Relaxed surfaces of CaNi4Ga2 (P42/mnm)

Miller indices refer to the conventional cell with roughly a = 7.3 Å, c = 3.8 Å. A slab's termination, or an adsorbate's site, needn't be the most stable one. Unless it was free, the lattice is the bulk crystal's, which may come from another functional.

A (310) slab (16 Ca, 32 Ga and 64 Ni atoms), relaxed in RPBE with the first 56 atoms held:
112
Lattice="7.7268 0 0 0 23.3092 0 0 0 24.0912" pbc="T T F"
Ga 1.932 22.99 6.211
Ga 5.795 22.99 6.211
Ni 1.932 6.903 6.943
Ni 5.795 6.903 6.943
Ga 0 19.971 6.903
Ga 3.863 19.971 6.903
Ca 1.932 13.383 7.04
Ca 5.795 13.383 7.04
Ca 0 2.212 7.12
Ca 3.863 2.212 7.12
Ga 0 8.308 7.295
Ga 3.863 8.308 7.295
Ni 0 17.075 7.284
Ni 3.863 17.075 7.284
Ni 1.932 18.536 7.284
Ni 5.795 18.536 7.284
Ni 0 22.448 7.373
Ni 3.863 22.448 7.373
Ni 0 5.699 7.642
Ni 3.863 5.699 7.642
Ni 0 11.158 7.744
Ni 3.863 11.158 7.744
Ni 1.932 9.569 7.923
Ni 5.795 9.569 7.923
Ni 1.932 20.973 8.06
Ni 5.795 20.973 8.06
Ga 1.932 4.403 8.238
Ga 5.795 4.403 8.238
Ga 1.932 16.315 8.5
Ga 5.795 16.315 8.5
Ni 1.932 0.098 8.748
Ni 5.795 0.098 8.748
Ga 0 12.997 9.32
Ga 3.863 12.997 9.32
Ni 1.932 11.47 9.397
Ni 5.795 11.47 9.397
Ni 0 9.644 9.584
Ni 3.863 9.644 9.584
Ni 0 15.425 9.594
Ni 3.863 15.425 9.594
Ca 0 18.577 9.62
Ca 3.863 18.577 9.62
Ca 1.932 7.024 9.66
Ca 5.795 7.024 9.66
Ni 0 21.915 9.697
Ni 3.863 21.915 9.697
Ga 0 1.116 9.85
Ga 3.863 1.116 9.85
Ni 0 4.285 9.834
Ni 3.863 4.285 9.834
Ni 1.932 2.58 9.915
Ni 5.795 2.58 9.915
Ni 1.932 13.959 10.487
Ni 5.795 13.959 10.487
Ga 1.932 20.727 10.539
Ga 5.795 20.727 10.539
Ga 1.932 9.576 11.052
Ga 5.795 9.577 11.054
Ni 1.932 16.341 11.105
Ni 5.795 16.342 11.105
Ni 1.931 4.409 11.674
Ni 5.795 4.409 11.674
Ga 0 5.876 11.743
Ga 3.864 5.875 11.743
Ni 0.001 2.705 11.758
Ni 3.862 2.706 11.758
Ni 0 8.386 11.895
Ni 3.863 8.387 11.896
Ca 1.932 23.279 11.932
Ca 5.795 23.279 11.931
Ca 0.001 11.728 11.972
Ca 3.863 11.729 11.972
Ni -0.001 14.873 11.993
Ni 3.864 14.873 11.993
Ni 0 20.66 12.01
Ni 3.863 20.66 12.01
Ni 1.932 18.831 12.192
Ni 5.795 18.832 12.192
Ga 0.001 17.302 12.27
Ga 3.863 17.303 12.27
Ni 1.932 6.896 12.844
Ni 5.795 6.898 12.845
Ga 1.932 13.995 13.098
Ga 5.795 13.987 13.094
Ga 1.931 2.59 13.361
Ga 5.796 2.59 13.358
Ni 1.932 9.332 13.528
Ni 5.795 9.333 13.529
Ni 1.931 20.731 13.67
Ni 5.795 20.734 13.669
Ni 3.864 19.141 13.846
Ni 7.726 19.141 13.845
Ni 3.864 1.294 13.95
Ni 7.726 1.292 13.95
Ni 0.001 7.856 14.221
Ni 3.862 7.854 14.222
Ni 1.932 11.768 14.309
Ni 5.795 11.765 14.309
Ni 0 13.228 14.309
Ni 3.864 13.229 14.309
Ga 0.001 21.997 14.295
Ga 3.862 21.995 14.296
Ca 3.868 4.781 14.471
Ca 7.723 4.781 14.472
Ni 1.932 0.093 14.647
Ni 5.795 0.088 14.649
Ca 1.932 16.93 14.559
Ca 5.795 16.918 14.553
Ga 0 10.335 14.687
Ga 3.863 10.335 14.687
Ga 1.931 7.307 15.383
Ga 5.796 7.308 15.383

A (221) slab (16 Ca, 32 Ga and 64 Ni atoms), relaxed in RPBE with the first 50 atoms held:
112
Lattice="10.6787 0 0 0.503 18.1964 0 0 0 23.6619" pbc="T T F"
Ni 10.266 1.362 10.513
Ni 6.535 8.033 10.513
Ni 5.178 10.46 10.513
Ni 1.447 17.132 10.513
Ni 7.681 0.981 10.679
Ni 4.858 6.031 10.679
Ni 2.593 10.08 10.679
Ni 10.448 15.129 10.679
Ga 5.327 0.317 10.751
Ni 0.705 3.708 10.823
Ga 3.059 4.373 10.751
Ca 1.649 6.894 10.751
Ni 9.12 7.757 10.823
Ga 10.918 9.415 10.751
Ni 6.296 12.807 10.823
Ga 8.65 13.471 10.751
Ca 7.24 15.992 10.751
Ni 4.032 16.856 10.823
Ni 8.799 3.328 10.988
Ni 7.442 5.755 10.988
Ni 3.711 12.426 10.988
Ni 2.354 14.853 10.988
Ga 9.796 5.478 11.597
Ga 4.708 14.576 11.597
Ca 5.591 3.126 11.831
Ca 0.503 12.225 11.831
Ga 1.386 0.775 12.065
Ga 6.977 9.873 12.065
Ni 3.739 0.498 12.674
Ni 2.383 2.925 12.674
Ni 9.33 9.597 12.674
Ni 7.973 12.023 12.674
Ni 10.477 2.545 12.839
Ni 7.653 7.594 12.839
Ni 5.389 11.643 12.839
Ni 2.565 16.692 12.839
Ga 8.123 1.88 12.911
Ga 5.854 5.936 12.911
Ca 4.445 8.457 12.911
Ga 3.035 10.978 12.911
Ga 0.767 15.035 12.911
Ca 10.036 17.555 12.911
Ni 6.324 0.222 12.983
Ni 3.501 5.272 12.983
Ni 1.236 9.321 12.983
Ni 9.091 14.37 12.983
Ni 0.916 4.891 13.149
Ni 10.238 7.318 13.149
Ni 6.507 13.989 13.149
Ni 5.15 16.416 13.149
Ca 10.719 17.926 7.258
Ga 7.127 15.931 7.65
Ga 1.494 6.804 7.674
Ca 9.588 5.305 8.481
Ca 4.487 14.501 8.481
Ni 7.857 18.014 8.546
Ga 0.194 2.671 8.553
Ni 1.869 4.523 8.639
Ni 3.619 6.264 8.624
Ga 7.988 7.752 8.61
Ni 10.415 8.312 8.633
Ni 2.135 8.9 8.631
Ga 5.717 11.854 8.614
Ni 7.501 13.652 8.621
Ni 9.281 15.45 8.551
Ga 2.902 16.961 8.564
Ni 5.392 17.448 8.625
Ni 8.559 2.037 8.749
Ni 1.131 15.325 8.749
Ni 6.182 6.194 8.767
Ni 3.435 11.12 8.767
Ni 5.95 1.784 8.956
Ni 4.64 4.077 8.973
Ni 0.81 10.921 8.975
Ni 10.229 13.226 8.961
Ga 7.039 3.931 9.243
Ga 1.958 13.04 9.237
Ca 2.908 1.623 9.424
Ga 4.408 8.438 9.4
Ca 8.464 10.706 9.412
Ga 9.789 17.417 9.906
Ga 7.486 16.131 13.756
Ca 8.309 4.645 14.249
Ca 3.186 13.728 14.237
Ga 1.686 6.913 14.262
Ga 4.136 2.311 14.425
Ga 9.734 11.42 14.419
Ni 6.543 2.126 14.701
Ni 5.284 4.43 14.687
Ni 1.454 11.275 14.689
Ni 10.823 13.567 14.706
Ni 4.963 0.026 14.913
Ni 2.659 4.231 14.895
Ni 10.591 9.157 14.895
Ni 8.214 13.315 14.913
Ni 9.272 1.699 15.04
Ga 0.377 3.497 15.048
Ni 3.959 6.451 15.031
Ni 6.357 7.039 15.029
Ni 2.475 9.087 15.038
Ni 4.225 10.828 15.023
Ni 1.205 16.099 15.037
Ga 8.785 7.599 15.051
Ga 5.9 12.681 15.109
Ni 9.419 15.534 15.116
Ga 3.695 16.587 15.098
Ni 7.995 18.098 15.111
Ca 1.607 0.85 15.181
Ca 7.184 10.046 15.181
Ga 4.6 8.548 15.988
Ga 10.148 17.617 16.012
Ca 6.557 15.621 16.404

A (221) slab with O added as an adsorbate (16 Ca, 32 Ga, 64 Ni and 1 O atoms), relaxed in RPBE with the first 57 atoms held:
113
Lattice="10.6787 0 0 0.503 18.1964 0 0 0 23.6619" pbc="T T F"
Ca 10.719 17.926 6.008
Ga 1.494 6.804 6.424
Ga 7.127 15.931 6.4
Ca 9.588 5.305 7.231
Ca 4.487 14.501 7.231
Ga 0.194 2.671 7.303
Ni 9.281 15.45 7.301
Ga 2.902 16.961 7.314
Ni 7.857 18.014 7.296
Ni 1.869 4.523 7.389
Ni 3.619 6.264 7.374
Ga 7.988 7.752 7.36
Ni 10.415 8.312 7.383
Ni 2.135 8.9 7.381
Ga 5.717 11.854 7.364
Ni 7.501 13.652 7.371
Ni 5.392 17.448 7.375
Ni 8.559 2.037 7.499
Ni 6.182 6.194 7.517
Ni 3.435 11.12 7.517
Ni 1.131 15.325 7.499
Ni 5.95 1.784 7.706
Ni 4.64 4.077 7.723
Ni 0.81 10.921 7.725
Ni 10.229 13.226 7.711
Ga 7.039 3.931 7.993
Ga 1.958 13.04 7.987
Ca 2.908 1.623 8.174
Ga 4.408 8.438 8.15
Ca 8.464 10.706 8.162
Ga 9.789 17.417 8.656
Ni 10.266 1.362 9.263
Ni 6.535 8.033 9.263
Ni 5.178 10.46 9.263
Ni 1.447 17.132 9.263
Ni 7.681 0.981 9.429
Ni 4.858 6.031 9.429
Ni 2.593 10.08 9.429
Ni 10.448 15.129 9.429
Ga 5.327 0.317 9.501
Ga 3.059 4.373 9.501
Ca 1.649 6.894 9.501
Ga 10.918 9.415 9.501
Ga 8.65 13.471 9.501
Ca 7.24 15.992 9.501
Ni 0.705 3.708 9.573
Ni 9.12 7.757 9.573
Ni 6.296 12.807 9.573
Ni 4.032 16.856 9.573
Ni 8.799 3.328 9.738
Ni 7.442 5.755 9.738
Ni 3.711 12.426 9.738
Ni 2.354 14.853 9.738
Ga 9.796 5.478 10.347
Ga 4.708 14.576 10.347
Ca 5.591 3.126 10.581
Ca 0.503 12.225 10.581
Ga 1.501 0.825 10.731
Ga 7.068 9.917 10.751
Ni 3.8 0.587 11.44
Ca 4.384 8.446 11.449
Ni 2.433 2.942 11.484
Ni 9.374 9.641 11.478
Ni 5.437 11.684 11.54
Ni 8.041 12.028 11.469
Ni 6.46 0.226 11.601
Ga 8.191 1.928 11.626
Ni 10.531 2.57 11.558
Ni 3.551 5.359 11.591
Ga 5.921 5.974 11.637
Ni 7.728 7.61 11.565
Ni 1.348 9.325 11.595
Ni 9.191 14.49 11.614
Ga 0.922 15.021 11.644
Ni 2.678 16.704 11.624
Ga 3.087 11.066 11.657
Ca 10.139 17.579 11.662
Ni 0.993 4.958 11.807
Ni 10.355 7.361 11.794
Ni 6.627 14.051 11.766
Ni 5.257 16.513 11.762
Ga 7.518 16.159 12.554
Ca 8.345 4.644 13.024
Ga 1.757 6.945 12.974
Ga 4.191 2.372 13.234
Ga 9.775 11.461 13.226
Ni 6.597 2.167 13.397
Ni 5.352 4.473 13.406
Ni 1.483 11.286 13.404
Ni 10.856 13.615 13.419
Ca 3.281 13.738 13.42
Ni 5.074 0.087 13.551
Ni 2.745 4.345 13.571
Ni 10.712 9.175 13.564
Ni 8.322 13.449 13.587
Ga 0.479 3.56 13.721
Ni 4.056 6.5 13.663
Ga 8.945 7.564 13.738
Ni 2.574 9.131 13.677
Ni 4.373 10.815 13.705
Ga 6.133 12.579 13.679
Ni 1.216 16.214 13.731
Ni 9.347 1.764 13.758
Ni 6.469 7.035 13.752
Ni 9.497 15.61 13.824
Ni 8.072 18.173 13.794
Ca 1.664 0.877 13.868
Ca 7.287 9.932 13.895
Ga 3.803 16.643 13.877
Ga 4.687 8.556 14.639
O 4.343 15.076 14.835
Ga 10.196 17.7 14.756
Ca 6.408 15.445 15.193

A (221) slab with O added as an adsorbate (16 Ca, 32 Ga, 64 Ni and 1 O atoms), relaxed in RPBE with the first 57 atoms held:
113
Lattice="10.6787 0 0 0.503 18.1964 0 0 0 23.6619" pbc="T T F"
Ca 10.719 17.926 6.008
Ga 1.494 6.804 6.424
Ga 7.127 15.931 6.4
Ca 9.588 5.305 7.231
Ca 4.487 14.501 7.231
Ga 0.194 2.671 7.303
Ni 9.281 15.45 7.301
Ga 2.902 16.961 7.314
Ni 7.857 18.014 7.296
Ni 1.869 4.523 7.389
Ni 3.619 6.264 7.374
Ga 7.988 7.752 7.36
Ni 10.415 8.312 7.383
Ni 2.135 8.9 7.381
Ga 5.717 11.854 7.364
Ni 7.501 13.652 7.371
Ni 5.392 17.448 7.375
Ni 8.559 2.037 7.499
Ni 6.182 6.194 7.517
Ni 3.435 11.12 7.517
Ni 1.131 15.325 7.499
Ni 5.95 1.784 7.706
Ni 4.64 4.077 7.723
Ni 0.81 10.921 7.725
Ni 10.229 13.226 7.711
Ga 7.039 3.931 7.993
Ga 1.958 13.04 7.987
Ca 2.908 1.623 8.174
Ga 4.408 8.438 8.15
Ca 8.464 10.706 8.162
Ga 9.789 17.417 8.656
Ni 10.266 1.362 9.263
Ni 6.535 8.033 9.263
Ni 5.178 10.46 9.263
Ni 1.447 17.132 9.263
Ni 7.681 0.981 9.429
Ni 4.858 6.031 9.429
Ni 2.593 10.08 9.429
Ni 10.448 15.129 9.429
Ga 5.327 0.317 9.501
Ga 3.059 4.373 9.501
Ca 1.649 6.894 9.501
Ga 10.918 9.415 9.501
Ga 8.65 13.471 9.501
Ca 7.24 15.992 9.501
Ni 0.705 3.708 9.573
Ni 9.12 7.757 9.573
Ni 6.296 12.807 9.573
Ni 4.032 16.856 9.573
Ni 8.799 3.328 9.738
Ni 7.442 5.755 9.738
Ni 3.711 12.426 9.738
Ni 2.354 14.853 9.738
Ga 9.796 5.478 10.347
Ga 4.708 14.576 10.347
Ca 5.591 3.126 10.581
Ca 0.503 12.225 10.581
Ga 1.518 0.808 10.744
Ga 7.046 9.947 10.754
Ca 4.39 8.421 11.443
Ni 8.069 12.033 11.448
Ni 3.811 0.586 11.457
Ni 10.536 2.554 11.539
Ni 2.445 2.931 11.495
Ni 7.691 7.626 11.533
Ni 9.355 9.638 11.486
Ni 6.462 0.254 11.617
Ga 8.192 1.961 11.638
Ni 3.55 5.358 11.594
Ga 5.929 5.954 11.648
Ni 1.347 9.306 11.59
Ga 3.1 11.032 11.631
Ni 5.434 11.787 11.62
Ni 9.179 14.485 11.614
Ga 0.876 15.053 11.62
Ni 2.71 16.662 11.636
Ni 6.673 14.046 11.713
Ni 5.284 16.534 11.711
Ca 10.137 17.611 11.664
Ni 0.99 4.941 11.819
Ni 10.329 7.353 11.815
Ga 7.525 16.163 12.54
Ga 1.75 6.937 12.965
Ca 8.412 4.703 13.06
Ga 4.229 2.341 13.242
Ga 9.777 11.465 13.229
Ca 3.132 13.701 13.243
Ni 6.627 2.151 13.425
Ni 5.365 4.466 13.416
Ni 1.486 11.268 13.387
Ni 10.823 13.617 13.406
Ni 5.117 0.005 13.587
Ni 2.778 4.326 13.575
Ni 10.727 9.188 13.567
Ni 8.254 13.45 13.579
Ga 0.553 3.441 13.693
Ni 4.054 6.509 13.662
Ni 6.444 7.112 13.727
Ga 8.827 7.766 13.691
Ni 2.571 9.123 13.67
Ni 4.291 10.882 13.726
Ni 9.387 1.728 13.754
Ni 9.497 15.602 13.822
Ni 1.268 16.122 13.755
Ni 8.112 18.15 13.807
Ca 1.781 0.728 13.903
Ca 7.15 10.231 13.881
Ga 5.908 12.936 13.856
Ga 3.942 16.466 13.853
Ga 4.684 8.597 14.625
O 4.751 14.618 14.555
Ga 10.248 17.664 14.752
Ca 6.572 15.624 15.274

A (221) slab with O2H added as an adsorbate (16 Ca, 32 Ga, 1 H, 64 Ni and 2 O atoms), relaxed in RPBE with the first 57 atoms held:
115
Lattice="10.6787 0 0 0.503 18.1964 0 0 0 23.6619" pbc="T T F"
Ca 10.719 17.926 6.008
Ga 1.494 6.804 6.424
Ga 7.127 15.931 6.4
Ca 9.588 5.305 7.231
Ca 4.487 14.501 7.231
Ga 0.194 2.671 7.303
Ni 9.281 15.45 7.301
Ga 2.902 16.961 7.314
Ni 7.857 18.014 7.296
Ni 1.869 4.523 7.389
Ni 3.619 6.264 7.374
Ga 7.988 7.752 7.36
Ni 10.415 8.312 7.383
Ni 2.135 8.9 7.381
Ga 5.717 11.854 7.364
Ni 7.501 13.652 7.371
Ni 5.392 17.448 7.375
Ni 8.559 2.037 7.499
Ni 6.182 6.194 7.517
Ni 3.435 11.12 7.517
Ni 1.131 15.325 7.499
Ni 5.95 1.784 7.706
Ni 4.64 4.077 7.723
Ni 0.81 10.921 7.725
Ni 10.229 13.226 7.711
Ga 7.039 3.931 7.993
Ga 1.958 13.04 7.987
Ca 2.908 1.623 8.174
Ga 4.408 8.438 8.15
Ca 8.464 10.706 8.162
Ga 9.789 17.417 8.656
Ni 10.266 1.362 9.263
Ni 6.535 8.033 9.263
Ni 5.178 10.46 9.263
Ni 1.447 17.132 9.263
Ni 7.681 0.981 9.429
Ni 4.858 6.031 9.429
Ni 2.593 10.08 9.429
Ni 10.448 15.129 9.429
Ga 5.327 0.317 9.501
Ga 3.059 4.373 9.501
Ca 1.649 6.894 9.501
Ga 10.918 9.415 9.501
Ga 8.65 13.471 9.501
Ca 7.24 15.992 9.501
Ni 0.705 3.708 9.573
Ni 9.12 7.757 9.573
Ni 6.296 12.807 9.573
Ni 4.032 16.856 9.573
Ni 8.799 3.328 9.738
Ni 7.442 5.755 9.738
Ni 3.711 12.426 9.738
Ni 2.354 14.853 9.738
Ga 9.796 5.478 10.347
Ga 4.708 14.576 10.347
Ca 5.591 3.126 10.581
Ca 0.503 12.225 10.581
Ga 1.503 0.843 10.743
Ga 7.071 9.916 10.754
Ca 4.38 8.458 11.45
Ni 3.795 0.545 11.479
Ni 2.449 2.946 11.484
Ni 9.375 9.643 11.482
Ni 5.435 11.669 11.523
Ni 8.031 12.037 11.485
Ni 2.625 16.722 11.547
Ni 6.461 0.221 11.603
Ga 8.2 1.922 11.627
Ni 10.536 2.588 11.569
Ni 3.55 5.363 11.59
Ga 5.915 5.981 11.636
Ni 7.73 7.609 11.565
Ni 1.352 9.335 11.594
Ni 9.196 14.487 11.608
Ga 3.086 11.091 11.673
Ga 0.923 15.007 11.665
Ca 10.156 17.577 11.654
Ni 1.008 4.969 11.798
Ni 10.361 7.365 11.789
Ni 6.617 14.071 11.774
Ni 5.271 16.456 11.796
Ga 7.54 16.152 12.584
Ca 8.318 4.646 13.019
Ga 1.762 6.959 12.974
Ga 4.208 2.342 13.23
Ga 9.774 11.459 13.23
Ni 6.614 2.164 13.402
Ni 5.342 4.463 13.395
Ni 1.484 11.298 13.414
Ni 10.88 13.596 13.43
Ni 5.142 0.067 13.588
Ni 2.751 4.328 13.567
Ni 10.718 9.178 13.564
Ga 6.154 12.574 13.627
Ni 8.343 13.467 13.588
Ca 3.266 13.746 13.562
Ga 0.448 3.644 13.733
Ni 4.058 6.498 13.663
Ni 6.468 7.041 13.75
Ga 8.952 7.561 13.734
Ni 2.58 9.145 13.678
Ni 4.383 10.828 13.718
Ni 1.304 16.222 13.744
Ga 3.764 16.814 13.675
Ni 9.36 1.783 13.764
Ni 9.562 15.618 13.799
Ni 8.126 18.18 13.78
Ca 1.614 0.993 13.929
Ca 7.289 9.925 13.906
Ga 4.684 8.559 14.643
Ga 10.237 17.696 14.756
Ca 6.424 15.521 15.273
O 4.395 14.663 15.408
H 5.248 13.033 16.159
O 5.14 13.935 16.544

A (221) slab with O2H added as an adsorbate (16 Ca, 32 Ga, 1 H, 64 Ni and 2 O atoms), relaxed in RPBE with the first 57 atoms held:
115
Lattice="10.6787 0 0 0.503 18.1964 0 0 0 23.6619" pbc="T T F"
Ca 10.719 17.926 6.008
Ga 1.494 6.804 6.424
Ga 7.127 15.931 6.4
Ca 9.588 5.305 7.231
Ca 4.487 14.501 7.231
Ga 0.194 2.671 7.303
Ni 9.281 15.45 7.301
Ga 2.902 16.961 7.314
Ni 7.857 18.014 7.296
Ni 1.869 4.523 7.389
Ni 3.619 6.264 7.374
Ga 7.988 7.752 7.36
Ni 10.415 8.312 7.383
Ni 2.135 8.9 7.381
Ga 5.717 11.854 7.364
Ni 7.501 13.652 7.371
Ni 5.392 17.448 7.375
Ni 8.559 2.037 7.499
Ni 6.182 6.194 7.517
Ni 3.435 11.12 7.517
Ni 1.131 15.325 7.499
Ni 5.95 1.784 7.706
Ni 4.64 4.077 7.723
Ni 0.81 10.921 7.725
Ni 10.229 13.226 7.711
Ga 7.039 3.931 7.993
Ga 1.958 13.04 7.987
Ca 2.908 1.623 8.174
Ga 4.408 8.438 8.15
Ca 8.464 10.706 8.162
Ga 9.789 17.417 8.656
Ni 10.266 1.362 9.263
Ni 6.535 8.033 9.263
Ni 5.178 10.46 9.263
Ni 1.447 17.132 9.263
Ni 7.681 0.981 9.429
Ni 4.858 6.031 9.429
Ni 2.593 10.08 9.429
Ni 10.448 15.129 9.429
Ga 5.327 0.317 9.501
Ga 3.059 4.373 9.501
Ca 1.649 6.894 9.501
Ga 10.918 9.415 9.501
Ga 8.65 13.471 9.501
Ca 7.24 15.992 9.501
Ni 0.705 3.708 9.573
Ni 9.12 7.757 9.573
Ni 6.296 12.807 9.573
Ni 4.032 16.856 9.573
Ni 8.799 3.328 9.738
Ni 7.442 5.755 9.738
Ni 3.711 12.426 9.738
Ni 2.354 14.853 9.738
Ga 9.796 5.478 10.347
Ga 4.708 14.576 10.347
Ca 5.591 3.126 10.581
Ca 0.503 12.225 10.581
Ga 1.469 0.837 10.76
Ga 7.067 9.909 10.757
Ni 3.787 0.592 11.447
Ni 8.081 12.012 11.442
Ni 10.515 2.578 11.535
Ni 2.439 2.939 11.503
Ni 7.708 7.604 11.527
Ca 4.359 8.492 11.454
Ni 9.369 9.648 11.499
Ni 5.448 11.676 11.529
Ni 2.624 16.726 11.531
Ni 6.448 0.241 11.634
Ga 8.205 1.91 11.644
Ni 3.54 5.372 11.59
Ni 1.36 9.363 11.6
Ni 6.732 14.048 11.626
Ni 5.297 16.555 11.636
Ga 5.908 5.984 11.656
Ga 3.076 11.186 11.695
Ni 9.247 14.439 11.661
Ga 1.04 14.914 11.723
Ca 10.105 17.467 11.681
Ni 0.984 4.949 11.834
Ni 10.341 7.372 11.824
Ga 7.374 16.067 12.8
Ca 8.421 4.708 13.05
Ga 1.761 6.954 12.966
Ga 4.216 2.31 13.244
Ga 9.766 11.501 13.246
Ni 6.607 2.129 13.413
Ni 5.354 4.447 13.396
Ni 1.501 11.356 13.492
Ga 5.631 12.989 13.541
Ni 10.841 13.619 13.537
Ni 2.79 4.332 13.576
Ni 4.072 6.522 13.649
Ni 10.734 9.256 13.578
Ni 8.149 13.449 13.573
Ga 3.8 16.205 13.556
Ni 5.559 18.093 13.563
Ni 9.419 1.685 13.743
Ga 0.597 3.374 13.681
Ni 6.443 7.184 13.714
Ga 8.809 7.867 13.672
Ni 2.525 9.157 13.713
Ni 4.198 10.912 13.779
Ni 1.213 16.033 13.828
Ni 8.1 18.142 13.812
Ca 1.818 0.607 13.913
Ca 7.078 10.353 13.896
Ni 9.447 15.561 13.918
O 4.518 14.487 14.259
Ga 4.657 8.627 14.628
Ga 10.244 17.64 14.764
Ca 2.891 13.535 15.376
Ca 5.987 15.285 15.699
O 4.376 14.357 16.991
H 4.307 14.283 17.953

A (221) slab with O2H added as an adsorbate (16 Ca, 32 Ga, 1 H, 64 Ni and 2 O atoms), relaxed in RPBE with the first 57 atoms held:
115
Lattice="10.6787 0 0 0.503 18.1964 0 0 0 23.6619" pbc="T T F"
Ca 10.719 17.926 6.008
Ga 1.494 6.804 6.424
Ga 7.127 15.931 6.4
Ca 9.588 5.305 7.231
Ca 4.487 14.501 7.231
Ga 0.194 2.671 7.303
Ni 9.281 15.45 7.301
Ga 2.902 16.961 7.314
Ni 7.857 18.014 7.296
Ni 1.869 4.523 7.389
Ni 3.619 6.264 7.374
Ga 7.988 7.752 7.36
Ni 10.415 8.312 7.383
Ni 2.135 8.9 7.381
Ga 5.717 11.854 7.364
Ni 7.501 13.652 7.371
Ni 5.392 17.448 7.375
Ni 8.559 2.037 7.499
Ni 6.182 6.194 7.517
Ni 3.435 11.12 7.517
Ni 1.131 15.325 7.499
Ni 5.95 1.784 7.706
Ni 4.64 4.077 7.723
Ni 0.81 10.921 7.725
Ni 10.229 13.226 7.711
Ga 7.039 3.931 7.993
Ga 1.958 13.04 7.987
Ca 2.908 1.623 8.174
Ga 4.408 8.438 8.15
Ca 8.464 10.706 8.162
Ga 9.789 17.417 8.656
Ni 10.266 1.362 9.263
Ni 6.535 8.033 9.263
Ni 5.178 10.46 9.263
Ni 1.447 17.132 9.263
Ni 7.681 0.981 9.429
Ni 4.858 6.031 9.429
Ni 2.593 10.08 9.429
Ni 10.448 15.129 9.429
Ga 5.327 0.317 9.501
Ga 3.059 4.373 9.501
Ca 1.649 6.894 9.501
Ga 10.918 9.415 9.501
Ga 8.65 13.471 9.501
Ca 7.24 15.992 9.501
Ni 0.705 3.708 9.573
Ni 9.12 7.757 9.573
Ni 6.296 12.807 9.573
Ni 4.032 16.856 9.573
Ni 8.799 3.328 9.738
Ni 7.442 5.755 9.738
Ni 3.711 12.426 9.738
Ni 2.354 14.853 9.738
Ga 9.796 5.478 10.347
Ga 4.708 14.576 10.347
Ca 5.591 3.126 10.581
Ca 0.503 12.225 10.581
Ga 1.511 0.832 10.744
Ga 7.067 9.934 10.748
Ca 4.402 8.428 11.441
Ni 3.802 0.542 11.488
Ni 10.532 2.582 11.548
Ni 2.448 2.941 11.497
Ni 9.371 9.648 11.491
Ni 8.042 12.047 11.486
Ni 6.441 0.222 11.59
Ga 8.187 1.941 11.645
Ni 3.557 5.366 11.59
Ga 5.933 5.962 11.645
Ni 7.716 7.621 11.55
Ni 1.351 9.313 11.587
Ga 3.107 11.024 11.639
Ni 5.456 11.708 11.584
Ni 9.153 14.47 11.584
Ga 0.852 15.068 11.64
Ni 2.656 16.715 11.591
Ca 10.14 17.618 11.662
Ni 1.009 4.965 11.804
Ni 10.35 7.362 11.801
Ni 6.6 14.053 11.78
Ni 5.254 16.458 11.786
Ga 7.461 16.111 12.7
Ga 1.765 6.961 12.967
Ca 3.249 13.766 13.034
Ca 8.373 4.674 13.054
Ga 4.215 2.331 13.242
Ga 9.797 11.482 13.236
Ni 6.615 2.193 13.423
Ni 5.349 4.467 13.405
Ni 1.521 11.313 13.4
Ni 10.931 13.599 13.432
Ni 5.172 0.04 13.594
Ni 2.778 4.338 13.572
Ni 10.735 9.202 13.565
Ni 8.338 13.482 13.586
Ni 7.681 0.041 13.681
Ga 0.519 3.551 13.704
Ni 4.065 6.518 13.66
Ni 6.464 7.094 13.736
Ga 8.902 7.672 13.712
Ni 2.592 9.152 13.663
Ni 4.33 10.912 13.739
Ni 9.649 15.623 13.675
Ni 9.418 1.766 13.766
Ga 6.066 12.776 13.785
Ni 1.357 16.157 13.78
Ga 3.878 16.673 13.791
Ca 1.665 0.862 13.913
Ca 7.235 10.078 13.873
Ga 4.692 8.603 14.625
Ga 10.239 17.663 14.857
Ca 7.512 16.252 15.769
H 10.084 15.397 16.408
O 9.32 17.196 16.703
O 9.425 15.723 17.074
